Relaxed structures: Pnma TiSi(210) on Fm-3m TiC(100)

2 cells of TiSi(210) on 10 of TiC(100), with [001] along [01-2]; the film is strained by −0.7% and −3.0% in the plane and +1.0% along its normal. The learned potential PET-MAD placed the film on the substrate, for up to three pairs of terminations. DFT then relaxed up to 6 Å on each side of the interface, with the rest of the substrate held and the rest of the film rigid, and the same atoms of each slab alone.

The strained slab of Pnma TiSi(210) alone (40 Si and 40 Ti atoms), relaxed in r2SCAN+rVV10:
80
Lattice="3.0589 9.1767 0 -9.1767 3.0589 0 0 0 24" pbc="T T F"
Si -3.361 1.631 6.568
Si -7.651 4.055 6.568
Si -1.832 6.219 6.568
Si -6.122 8.643 6.568
Ti -1.052 0.715 6.981
Ti -5.255 3.402 6.98
Ti 0.477 5.304 6.981
Ti -3.726 7.991 6.98
Si 0.323 2.864 7.314
Si -3.914 5.446 7.313
Si 1.853 7.452 7.314
Si -2.385 10.035 7.313
Ti -2.1 3.657 7.47
Ti -6.329 6.265 7.47
Ti -0.57 8.246 7.47
Ti -4.799 10.854 7.47
Si -0.971 1.917 9.161
Si -5.911 2.392 9.16
Si 0.558 6.506 9.161
Si -4.382 6.98 9.16
Ti -3.509 1.574 9.264
Ti -7.735 4.189 9.264
Ti -1.979 6.162 9.264
Ti -6.206 8.778 9.264
Ti 0.376 4.068 9.796
Ti -4.594 4.452 9.795
Ti 1.905 8.656 9.796
Ti -3.065 9.04 9.795
Si -2.154 3.767 9.987
Si -6.437 6.21 9.987
Si -0.625 8.355 9.987
Si -4.908 10.799 9.987
Si -3.507 2.698 11.592
Si -8.408 3.287 11.591
Si -1.977 7.287 11.592
Si -6.879 7.875 11.591
Ti -1.065 1.98 11.735
Ti -6.023 2.411 11.732
Ti 0.464 6.568 11.735
Ti -4.493 6.999 11.732
Ti -2.155 4.879 12.262
Ti -7.108 5.313 12.263
Ti -0.626 9.467 12.262
Ti -5.578 9.902 12.263
Si 0.233 4.017 12.401
Si -4.683 4.588 12.398
Si 1.763 8.605 12.401
Si -3.154 9.177 12.398
Si -1.723 1.086 14.011
Si -6.011 3.512 14.011
Si -0.194 5.674 14.011
Si -4.481 8.1 14.011
Ti -3.576 2.829 14.182
Ti -8.542 3.227 14.182
Ti -2.046 7.417 14.182
Ti -7.013 7.816 14.182
Ti -0.423 3.105 14.736
Ti -4.655 5.703 14.734
Ti 1.107 7.693 14.736
Ti -3.125 10.291 14.734
Si -2.255 4.888 14.809
Si -7.191 5.378 14.809
Si -0.726 9.476 14.809
Si -5.661 9.966 14.809
Ti -1.819 1.013 16.518
Ti -6.044 3.627 16.518
Ti -0.289 5.601 16.518
Ti -4.515 8.216 16.518
Si -4.239 1.835 16.649
Si -8.474 4.424 16.648
Si -2.709 6.424 16.649
Si -6.945 9.013 16.648
Ti -2.895 3.888 16.994
Ti -7.1 6.564 16.992
Ti -1.366 8.476 16.994
Ti -5.57 11.153 16.992
Si -0.507 3.213 17.434
Si -4.784 5.67 17.434
Si 1.023 7.801 17.434
Si -3.255 10.258 17.434
